Relaxed structures: Pnma Sr3GeO(100) on F-43m GaAs(110)

1 cell of Sr3GeO(100) on 3 of GaAs(110), with [001] along [1-1-2]; the film is strained by −2.8% and −2.9% in the plane and +1.9% along its normal. The learned potential PET-MAD placed the film on the substrate, for up to three pairs of terminations. DFT then relaxed up to 6 Å on each side of the interface, with the rest of the substrate held and the rest of the film rigid, and the same atoms of each slab alone.

The strained slab of Pnma Sr3GeO(100) alone (14 Ge, 14 O and 42 Sr atoms), relaxed in r2SCAN+rVV10:
70
Lattice="3.9949 5.6497 0 -7.9899 5.6497 0 0 0 38.4" pbc="T T F"
Sr -5.439 5.829 6.954
Sr 1.467 7.118 7.009
Sr 1.949 3.611 8.141
Sr -1.932 6.692 8.158
O -4.227 7.608 8.202
O 0.218 5.398 8.282
Ge 0.02 0.881 8.593
Ge -4.032 3.666 8.572
Sr -1.14 3.777 9.892
Sr -3.128 9.426 10.13
Sr -4.803 6.459 10.224
Sr 1.081 6.322 10.375
Ge -1.966 6.506 11.799
Sr 0.213 1.17 11.916
O -1.93 2.347 11.976
Sr -4.15 3.441 11.981
Ge 2.102 3.744 12.018
O -5.97 5.128 11.984
Sr -1.088 4.031 13.589
Sr -4.614 6.525 13.586
Sr 1.377 6.527 13.945
Sr -3.085 9.681 13.941
Ge -3.929 3.765 15.418
Sr 1.817 3.406 15.512
O 0.044 5.136 15.578
Sr -1.735 6.866 15.645
O -3.955 7.96 15.578
Ge 0.016 0.858 15.734
Sr -1.295 3.75 17.213
Sr -4.825 6.244 17.212
Sr 1.172 6.239 17.57
Sr -3.293 9.399 17.57
Ge -1.981 6.506 19.043
Sr 0.262 1.217 19.14
O -1.957 2.311 19.205
O -5.949 5.136 19.204
Sr -4.175 3.405 19.269
Ge 2.067 3.762 19.362
Sr -1.088 4.031 20.841
Sr -4.614 6.525 20.839
Sr 1.377 6.527 21.198
Sr -3.085 9.681 21.194
Ge -3.929 3.765 22.67
Sr 1.817 3.406 22.765
O 0.044 5.136 22.83
O -3.955 7.96 22.83
Sr -1.735 6.866 22.898
Ge 0.016 0.858 22.987
Sr -1.295 3.75 24.466
Sr -4.825 6.244 24.464
Sr 1.172 6.239 24.823
Sr -3.293 9.399 24.822
Ge -2.017 6.523 26.309
Sr 0.254 1.202 26.425
O -1.975 2.285 26.439
O -5.932 5.143 26.429
Sr -4.133 3.442 26.503
Ge 2.05 3.777 26.587
Sr -1.007 3.972 28.033
Sr -3.122 9.492 28.189
Sr -4.754 6.501 28.276
Sr 1.251 6.492 28.512
Ge 0.137 0.955 29.834
Ge -3.925 3.731 29.809
O -0.141 4.864 30.166
O -3.669 8.317 30.232
Sr 2.01 3.572 30.339
Sr -1.848 6.67 30.385
Sr -1.391 3.13 31.39
Sr -2.438 10.104 31.438

The interface (36 As, 36 Ga, 14 Ge, 14 O and 42 Sr atoms), relaxed in r2SCAN+rVV10:
142
Lattice="3.9949 5.6497 0 -7.9899 5.6497 0 0 0 64" pbc="T T F"
As -0.008 1.229 7.379
As -4.003 6.878 7.379
As -0.008 6.878 7.379
Ga -2.005 2.421 8.048
Ga -6 8.071 8.048
Ga -2.005 8.071 8.048
Ga -0.001 0.015 9.532
Ga -3.996 5.665 9.532
Ga -0.001 5.665 9.532
As -5.995 4.246 9.632
As -2 4.246 9.632
As 1.995 4.246 9.632
As -0.001 1.387 11.598
Ga -1.998 2.811 11.63
As -3.996 7.037 11.598
As -0.001 7.037 11.598
Ga -5.993 8.46 11.63
Ga -1.998 8.46 11.63
Ga 0 0 13.611
As -5.992 4.237 13.611
As -1.998 4.237 13.611
As 1.998 4.237 13.611
Ga -3.995 5.65 13.611
Ga 0 5.65 13.611
As 0 1.412 15.609
Ga -1.998 2.825 15.609
Ga 1.998 2.825 15.609
As -3.995 7.062 15.609
As 0 7.062 15.609
Ga -1.998 8.475 15.609
Ga 0 0 17.606
As -5.992 4.237 17.606
As -1.998 4.237 17.606
As 1.998 4.237 17.606
Ga -3.995 5.65 17.606
Ga 0 5.65 17.606
As 0 1.412 19.604
Ga -1.998 2.825 19.604
Ga 1.998 2.825 19.604
As -3.995 7.062 19.604
As 0 7.062 19.604
Ga -1.998 8.475 19.604
Ga 0 0 21.601
As -5.992 4.237 21.601
As -1.998 4.237 21.601
As 1.998 4.237 21.601
Ga -3.995 5.65 21.601
Ga 0 5.65 21.601
As 0 1.412 23.599
Ga -1.998 2.825 23.599
Ga 1.998 2.825 23.599
As -3.995 7.062 23.599
As 0 7.062 23.599
Ga -1.998 8.475 23.599
As -2.01 4.234 25.572
As 1.983 4.215 25.619
Ga -0.006 5.634 25.566
Ga 3.983 5.638 25.602
Ga -4.01 5.653 25.589
As -2.005 9.869 25.626
Ga -1.934 2.743 27.498
As -0.003 1.296 27.642
As -4.033 7.135 27.58
As -0.008 7.083 27.56
Ga 1.901 2.835 27.67
Ga -2.009 8.528 27.699
Ga 0.045 5.249 29.118
Ga -4.077 5.288 29.111
As -2.043 4.13 29.506
As 1.97 4.035 29.834
As -2.059 9.774 29.824
Ga -0.146 0.186 29.898
Sr -5.81 6.344 32.089
Sr -1.399 2.958 32.179
Sr 2.737 5.097 32.905
Sr -1.104 8.447 32.858
O 1.141 7.056 33.462
O -2.958 9.956 33.54
Ge -3.139 5.391 33.81
Ge 0.998 2.719 34.121
Sr -0.167 5.638 35.072
Sr -3.875 8.274 35.165
Sr -1.962 2.503 35.517
Sr -6.24 5.559 35.503
Ge -0.987 8.421 37.119
Sr 1.208 3.068 37.199
O -0.967 4.228 37.225
Sr -3.139 5.378 37.157
O -4.946 7.056 37.242
Ge 3.061 5.673 37.44
Sr -0.107 5.932 38.808
Sr -3.634 8.426 38.811
Sr -1.636 2.776 39.164
Sr -6.097 5.932 39.167
Ge -2.937 5.658 40.64
Sr 2.799 5.306 40.734
O 1.026 7.032 40.8
O -2.969 9.861 40.8
Sr -0.745 8.76 40.867
Ge 0.997 2.759 40.956
Sr -0.302 5.64 42.434
Sr -3.83 8.136 42.436
Sr -1.833 2.486 42.792
Sr -6.3 5.643 42.793
Ge -1.002 8.408 44.265
Sr 1.253 3.111 44.362
O -0.971 4.21 44.426
O -4.966 7.032 44.427
Sr -3.195 5.306 44.491
Ge 3.051 5.66 44.584
Sr -0.107 5.932 46.061
Sr -3.634 8.426 46.064
Sr -1.636 2.776 46.416
Sr -6.097 5.932 46.42
Ge -2.937 5.658 47.892
Sr 2.799 5.306 47.987
O 1.026 7.032 48.053
Sr -0.745 8.76 48.12
O -2.969 9.861 48.052
Ge 0.997 2.759 48.209
Sr -0.302 5.64 49.687
Sr -3.83 8.136 49.688
Sr -1.833 2.486 50.044
Sr -6.3 5.643 50.045
Ge -0.981 8.43 51.433
Sr 1.228 3.079 51.709
O -0.984 4.213 51.668
Sr -3.18 5.318 51.693
O -4.956 7.018 51.668
Ge 3.086 5.706 51.867
Sr -0.034 5.973 53.23
Sr -3.615 8.502 53.231
Sr -1.746 2.847 53.733
Sr -5.989 5.845 53.732
Ge -2.922 5.683 55.003
Ge 1.122 2.927 55.114
O 0.864 6.917 55.34
O -3.025 9.665 55.342
Sr 3.033 5.635 55.389
Sr -0.739 8.774 55.714
Sr -0.34 5.186 56.604
Sr -4.254 7.953 56.605

The strained slab of Pnma Sr3GeO(100) alone (14 Ge, 14 O and 42 Sr atoms), relaxed in r2SCAN+rVV10:
70
Lattice="3.9949 5.6497 0 -7.9899 5.6497 0 0 0 38.4" pbc="T T F"
Sr -1.64 3.222 7.008
Sr -5.697 6.092 7.008
Sr 2.772 5.291 8.022
O 1.157 7.147 8.305
Sr -1.02 8.403 8.28
O -2.928 10.037 8.305
Ge -3.094 5.469 8.519
Ge 0.936 2.694 8.601
Sr -0.202 5.558 9.911
Sr -3.973 8.225 9.913
Sr -1.941 2.456 10.383
Sr -6.318 5.551 10.384
Ge -1.062 8.342 11.741
Sr -3.194 5.326 11.932
Sr 1.196 3.06 11.96
O -0.984 4.194 11.963
O -4.998 7.032 11.964
Ge 3.003 5.615 12.127
Sr -0.139 5.907 13.583
Sr -3.666 8.4 13.586
Sr -1.667 2.751 13.939
Sr -6.129 5.906 13.942
Ge -2.969 5.633 15.415
Sr 2.767 5.28 15.509
O 0.995 7.007 15.575
Sr -0.777 8.735 15.642
O -3.001 9.836 15.575
Ge 0.965 2.733 15.732
Sr -0.333 5.614 17.209
Sr -3.862 8.111 17.211
Sr -1.865 2.461 17.567
Sr -6.332 5.617 17.568
Ge -1.034 8.383 19.04
Sr 1.221 3.085 19.137
O -1.003 4.185 19.201
O -4.997 7.007 19.202
Sr -3.226 5.28 19.266
Ge 3.019 5.634 19.359
Sr -0.139 5.907 20.836
Sr -3.666 8.4 20.839
Sr -1.667 2.751 21.191
Sr -6.129 5.906 21.195
Ge -2.969 5.633 22.668
Sr 2.767 5.28 22.762
O 0.995 7.007 22.828
O -3.001 9.836 22.828
Sr -0.777 8.735 22.895
Ge 0.965 2.733 22.984
Sr -0.333 5.614 24.462
Sr -3.862 8.111 24.463
Sr -1.865 2.461 24.819
Sr -6.332 5.617 24.82
Ge -1.013 8.405 26.208
O -1.016 4.187 26.443
O -4.988 6.993 26.443
Sr 1.196 3.053 26.484
Sr -3.212 5.292 26.468
Ge 3.055 5.68 26.642
Sr -0.066 5.948 28.005
Sr -3.647 8.477 28.006
Sr -1.778 2.821 28.508
Sr -6.021 5.819 28.507
Ge -2.953 5.657 29.778
Ge 1.09 2.902 29.889
O 0.832 6.892 30.115
O -3.057 9.639 30.117
Sr 3.001 5.609 30.163
Sr -0.771 8.749 30.489
Sr -0.372 5.161 31.379
Sr -4.286 7.927 31.38
